Relaxed surfaces of SmCu4Ag (F-43m)

Miller indices refer to the conventional cell with roughly a = 7.1 Å. A slab's termination, or an adsorbate's site, needn't be the most stable one. Unless it was free, the lattice is the bulk crystal's, which may come from another functional.

A (110) slab (4 Ag, 16 Cu and 4 Sm atoms), relaxed in r2SCAN:
24
Lattice="5.0466 0 0 0 7.137 0 0 0 25.5216" pbc="T T F"
Cu 0 2.692 7.946
Sm 0 7.079 8.916
Ag 2.523 1.91 9.019
Cu 1.28 4.421 9.078
Cu 3.767 4.421 9.078
Cu 2.523 6.27 10.195
Cu 0 2.654 10.287
Cu 1.269 0.859 11.451
Cu 3.777 0.859 11.451
Ag 0 5.383 11.483
Sm 2.523 3.577 11.59
Cu 2.523 6.265 12.719
Cu 0 2.697 12.803
Sm 0 0.008 13.931
Ag 2.523 1.814 14.039
Cu 1.254 4.428 14.071
Cu 3.793 4.428 14.071
Cu 2.523 6.223 15.235
Cu 0 2.701 15.327
Cu 1.243 0.853 16.443
Cu 3.803 0.853 16.443
Ag 0 5.478 16.503
Sm 2.523 3.51 16.605
Cu 2.523 6.26 17.576

A (110) slab with H2O added as an adsorbate (8 Ag, 32 Cu, 2 H, 1 O and 8 Sm atoms), relaxed in r2SCAN with the first 26 atoms held:
51
Lattice="5.0466 7.137 0 -5.0466 7.137 0 0 0 25.5216" pbc="T T F"
Cu 0 2.692 6.696
Cu 0 9.829 6.696
Sm 0 7.079 7.666
Sm 0 14.216 7.666
Cu -1.28 4.421 7.828
Cu 1.28 4.421 7.828
Ag -2.523 9.047 7.769
Ag 2.523 9.047 7.769
Cu -1.28 11.558 7.828
Cu 1.28 11.558 7.828
Cu -2.523 6.27 8.945
Cu 2.523 6.27 8.945
Cu 0 2.654 9.037
Cu 0 9.791 9.037
Ag 0 5.383 10.233
Cu -3.777 7.996 10.201
Cu -1.269 7.996 10.201
Cu 1.269 7.996 10.201
Cu 3.777 7.996 10.201
Ag 0 12.52 10.233
Sm -2.523 3.577 10.34
Sm 2.523 3.577 10.34
Cu -2.523 6.265 11.469
Cu 2.523 6.265 11.469
Cu 0 2.697 11.553
Cu 0 9.834 11.553
Sm -0.001 0.004 12.682
Sm 0.001 7.144 12.681
Cu -1.25 4.427 12.817
Cu 1.255 4.433 12.819
Ag -2.523 8.966 12.807
Ag 2.523 8.952 12.788
Cu -1.257 11.567 12.825
Cu 1.25 11.562 12.819
Cu -2.527 6.218 13.975
Cu 2.522 6.232 13.98
Cu 0.011 2.71 14.077
Cu -0.01 9.845 14.081
Cu -3.803 7.986 15.187
Cu -1.242 7.977 15.184
Cu 1.245 8.006 15.202
Cu 3.805 8.006 15.196
Ag 0.007 5.486 15.256
Ag -0.003 12.615 15.263
Sm 2.529 10.652 15.356
Sm -2.523 10.642 15.464
Cu -2.531 6.273 16.327
Cu 2.532 6.292 16.322
H -2.169 8.799 17.617
O -2.178 9.767 17.755
H -1.356 9.979 18.214

A (110) slab with NH3 added as an adsorbate (8 Ag, 32 Cu, 3 H, 1 N and 8 Sm atoms), relaxed in r2SCAN with the first 26 atoms held:
52
Lattice="5.0466 7.137 0 -5.0466 7.137 0 0 0 25.5216" pbc="T T F"
Cu 0 2.692 6.696
Cu 0 9.829 6.696
Sm 0 7.079 7.666
Sm 0 14.216 7.666
Cu -1.28 4.421 7.828
Cu 1.28 4.421 7.828
Ag -2.523 9.047 7.769
Ag 2.523 9.047 7.769
Cu -1.28 11.558 7.828
Cu 1.28 11.558 7.828
Cu -2.523 6.27 8.945
Cu 2.523 6.27 8.945
Cu 0 2.654 9.037
Cu 0 9.791 9.037
Ag 0 5.383 10.233
Cu -3.777 7.996 10.201
Cu -1.269 7.996 10.201
Cu 1.269 7.996 10.201
Cu 3.777 7.996 10.201
Ag 0 12.52 10.233
Sm -2.523 3.577 10.34
Sm 2.523 3.577 10.34
Cu -2.523 6.265 11.469
Cu 2.523 6.265 11.469
Cu 0 2.697 11.553
Cu 0 9.834 11.553
Sm 0.012 7.135 12.695
Sm 5.035 7.136 12.692
Cu -1.252 4.436 12.811
Cu 1.255 4.43 12.801
Ag -2.523 8.932 12.769
Ag 2.522 8.955 12.772
Cu -1.255 11.567 12.804
Cu 1.252 11.573 12.809
Cu -2.521 6.236 13.982
Cu 2.523 6.189 14.049
Cu 0.002 2.704 14.059
Cu -0.001 9.838 14.06
Ag 0.001 5.476 15.243
Cu -3.807 7.997 15.215
Cu -1.244 7.995 15.213
Cu 1.249 8.012 15.189
Cu 3.796 8.018 15.18
Ag 0.005 12.608 15.235
Sm -2.524 10.642 15.309
Sm 2.523 10.671 15.329
Cu -2.53 6.272 16.339
Cu 2.529 6.306 16.396
N 2.725 6.56 18.4
H 3.659 6.922 18.566
H 2.056 7.252 18.718
H 2.606 5.73 18.969

A (110) slab with NH3 added as an adsorbate (8 Ag, 32 Cu, 3 H, 1 N and 8 Sm atoms), relaxed in r2SCAN with the first 26 atoms held:
52
Lattice="5.0466 7.137 0 -5.0466 7.137 0 0 0 25.5216" pbc="T T F"
Cu 0 2.692 6.696
Cu 0 9.829 6.696
Sm 0 7.079 7.666
Sm 0 14.216 7.666
Cu -1.28 4.421 7.828
Cu 1.28 4.421 7.828
Ag -2.523 9.047 7.769
Ag 2.523 9.047 7.769
Cu -1.28 11.558 7.828
Cu 1.28 11.558 7.828
Cu -2.523 6.27 8.945
Cu 2.523 6.27 8.945
Cu 0 2.654 9.037
Cu 0 9.791 9.037
Ag 0 5.383 10.233
Cu -3.777 7.996 10.201
Cu -1.269 7.996 10.201
Cu 1.269 7.996 10.201
Cu 3.777 7.996 10.201
Ag 0 12.52 10.233
Sm -2.523 3.577 10.34
Sm 2.523 3.577 10.34
Cu -2.523 6.265 11.469
Cu 2.523 6.265 11.469
Cu 0 2.697 11.553
Cu 0 9.834 11.553
Sm -0.001 0.005 12.683
Sm 0.001 7.142 12.684
Cu -1.25 4.426 12.818
Cu 1.254 4.435 12.82
Ag -2.523 8.963 12.8
Ag 2.523 8.951 12.789
Cu -1.254 11.572 12.819
Cu 1.25 11.564 12.818
Cu -2.522 6.22 13.973
Cu 2.523 6.236 13.979
Cu 0.011 2.708 14.079
Cu -0.01 9.845 14.079
Cu -3.805 7.977 15.179
Cu -1.242 7.979 15.181
Cu 1.243 8.006 15.207
Cu 3.803 8.007 15.206
Ag 0.006 5.482 15.269
Ag -0.007 12.619 15.27
Sm 2.522 10.651 15.352
Sm -2.524 10.642 15.452
Cu -2.523 6.251 16.322
Cu 2.525 6.293 16.326
N -2.596 9.898 17.906
H -3.375 9.257 18.027
H -1.756 9.377 18.143
H 2.348 3.515 18.578

A (110) slab (8 Ag, 32 Cu and 8 Sm atoms), relaxed in r2SCAN with the first 26 atoms held:
48
Lattice="5.0466 7.137 0 -5.0466 7.137 0 0 0 25.5216" pbc="T T F"
Cu 0 2.692 6.696
Cu 0 9.829 6.696
Sm 0 7.079 7.666
Sm 0 14.216 7.666
Cu -1.28 4.421 7.828
Cu 1.28 4.421 7.828
Ag -2.523 9.047 7.769
Ag 2.523 9.047 7.769
Cu -1.28 11.558 7.828
Cu 1.28 11.558 7.828
Cu -2.523 6.27 8.945
Cu 2.523 6.27 8.945
Cu 0 2.654 9.037
Cu 0 9.791 9.037
Ag 0 5.383 10.233
Cu -3.777 7.996 10.201
Cu -1.269 7.996 10.201
Cu 1.269 7.996 10.201
Cu 3.777 7.996 10.201
Ag 0 12.52 10.233
Sm -2.523 3.577 10.34
Sm 2.523 3.577 10.34
Cu -2.523 6.265 11.469
Cu 2.523 6.265 11.469
Cu 0 2.697 11.553
Cu 0 9.834 11.553
Sm 0 0.004 12.683
Sm 0 7.14 12.684
Cu -1.253 4.428 12.819
Cu 1.251 4.431 12.813
Ag -2.523 8.95 12.785
Ag 2.523 8.95 12.784
Cu -1.251 11.569 12.813
Cu 1.253 11.565 12.819
Cu -2.523 6.223 13.982
Cu 2.523 6.226 13.978
Cu 0.001 2.702 14.07
Cu -0.001 9.839 14.07
Cu -3.804 7.992 15.197
Cu -1.243 7.992 15.197
Cu 1.246 7.995 15.198
Cu 3.8 7.996 15.198
Ag 0.003 5.474 15.256
Ag -0.003 12.611 15.256
Sm -2.523 10.639 15.356
Sm 2.523 10.647 15.356
Cu -2.523 6.264 16.323
Cu 2.523 6.255 16.318
